Relaxed structures: Fddd Sc2Te3(001) on P4mm BaTiO3(110)

1 cell of Sc2Te3(001) on 2 of BaTiO3(110), with [1-10] along [1-11]; the film is strained by −2.2% and −3.8% in the plane and +1.7% along its normal. The learned potential PET-MAD placed the film on the substrate, for up to three pairs of terminations. DFT then relaxed up to 6 Å on each side of the interface, with the rest of the substrate held and the rest of the film rigid, and the same atoms of each slab alone.

The interface (14 Ba, 42 O, 16 Sc, 24 Te and 14 Ti atoms), relaxed in r2SCAN+rVV10:
110
Lattice="4.0379 5.6231 0 -4.0379 5.6231 0 0 0 57.6" pbc="T T F"
O -2.065 7.019 6.792
O 1.973 7.019 6.792
Ba -0.002 5.618 7.813
Ba -0.002 11.241 7.813
O -0.074 2.929 7.975
O -0.074 8.552 7.975
Ti -1.979 8.215 8.056
Ti 2.059 8.215 8.056
O -2.082 4.353 9.299
O 1.956 4.353 9.299
O -2.053 7.079 9.463
O 1.985 7.079 9.463
Ba 0.016 2.79 10.812
Ti -1.935 5.542 10.769
Ti 2.103 5.542 10.769
O -0.091 5.612 10.767
O 3.947 5.612 10.767
Ba 0.016 8.413 10.812
O -2.063 4.217 12.194
O 1.974 4.217 12.194
O -2.064 7.029 12.194
O 1.974 7.029 12.194
Ti -1.951 2.812 13.6
O -0.085 2.812 13.6
Ba -4.025 5.623 13.6
Ba 0.013 5.623 13.6
Ti -1.951 8.435 13.6
O -0.085 8.435 13.6
O -2.063 4.217 15.006
O 1.974 4.217 15.006
O -2.064 7.029 15.006
O 1.974 7.029 15.006
Ba 0.013 2.812 16.412
Ti -1.951 5.623 16.412
O -0.085 5.623 16.412
Ti 2.087 5.623 16.412
O 3.953 5.623 16.412
Ba 0.013 8.435 16.412
O -2.063 4.217 17.817
O 1.974 4.217 17.817
O -2.064 7.029 17.817
O 1.974 7.029 17.817
Ti -1.951 2.812 19.223
O -0.085 2.812 19.223
Ba -4.025 5.623 19.223
Ba 0.013 5.623 19.223
Ti -1.951 8.435 19.223
O -0.085 8.435 19.223
O -2.067 7.053 20.606
O 1.966 7.075 20.606
O -2.062 4.246 20.664
O 1.977 4.238 20.651
Ba 0.018 2.827 22.012
Ti -1.939 5.621 22.04
Ba 0.006 8.45 22.02
Ti 2.102 5.57 22.052
O -0.1 5.656 22.055
O 3.948 5.653 22.053
O -2.066 7.119 23.341
O 1.982 7.13 23.381
O 1.95 4.392 23.495
O -2.078 4.349 23.552
Ti 2.077 8.352 24.707
O -0.11 2.899 24.801
Ti -1.951 8.26 24.822
O -0.065 8.52 24.794
Ba -4.037 5.622 24.989
Ba -0.009 5.622 24.992
O -2.062 7.008 25.989
O 1.964 7.053 26.086
Te 1.992 4.194 27.721
Te -2.045 4.313 27.745
Sc 1.985 7.099 27.995
Sc -0.023 4.259 29.784
Sc -0.031 9.883 29.808
Te 0.081 1.454 29.893
Te -0.137 7.064 29.899
Te 1.986 4.206 31.91
Te -2.04 4.313 31.906
Sc 1.994 7.071 31.927
Te -0.019 1.515 34.01
Te -0.033 7.01 34.01
Sc -0.022 9.883 34.022
Te -2.013 4.264 36.101
Te 1.97 4.258 36.102
Sc -2.044 7.073 36.122
Sc 1.992 7.072 36.086
Te -0.035 1.513 38.198
Te -0.017 7.012 38.198
Sc -0.021 9.887 38.183
Te -2.038 4.202 40.294
Te 1.989 4.322 40.295
Sc -2.04 7.073 40.306
Te -0.051 1.446 42.388
Sc -0.025 4.258 42.403
Te 0.008 7.073 42.387
Sc -0.024 9.884 42.374
Te -2.052 4.196 44.483
Te 2 4.324 44.481
Sc -2.042 7.069 44.467
Sc -0.023 4.261 46.504
Te -0.023 1.403 46.583
Te -0.025 7.121 46.581
Te -2.173 4.256 48.516
Te 2.129 4.267 48.512
Sc -2.044 7.073 48.735
Sc 1.995 7.075 48.752
Sc -0.022 4.266 50.266
Te -0.026 1.537 50.833
Te -0.025 6.99 50.834

The strained slab of Fddd Sc2Te3(001) alone (16 Sc and 24 Te atoms), relaxed in r2SCAN+rVV10:
40
Lattice="4.0379 5.6231 0 -4.0379 5.6231 0 0 0 38.4" pbc="T T F"
Te -2.035 4.177 7.603
Te 1.999 4.36 7.603
Sc 2.001 7.081 8.118
Sc -0.018 4.269 9.686
Sc -0.019 9.892 9.709
Te 0.103 1.464 9.899
Te -0.14 7.073 9.898
Te 2.004 4.216 11.851
Te -2.041 4.322 11.851
Sc 2 7.081 11.928
Te -0.013 1.523 13.964
Te -0.028 7.018 13.964
Sc -0.017 9.892 13.976
Sc 1.998 7.08 16.04
Te -2.007 4.272 16.055
Te 1.976 4.266 16.057
Sc -2.038 7.081 16.076
Sc -0.015 9.895 18.137
Te -0.029 1.521 18.152
Te -0.011 7.021 18.152
Te -2.033 4.21 20.248
Te 1.994 4.33 20.249
Sc -2.034 7.081 20.261
Te -0.045 1.454 22.342
Te 0.013 7.082 22.341
Sc -0.019 9.892 22.328
Sc -0.02 4.266 22.358
Te -2.047 4.204 24.437
Te 2.006 4.333 24.436
Sc -2.036 7.077 24.422
Te -0.018 1.411 26.537
Sc -0.018 4.269 26.458
Te -0.02 7.129 26.536
Te -2.167 4.264 28.47
Te 2.135 4.275 28.467
Sc -2.039 7.081 28.689
Sc 2.001 7.083 28.707
Sc -0.016 4.274 30.221
Te -0.02 1.546 30.787
Te -0.019 6.998 30.788
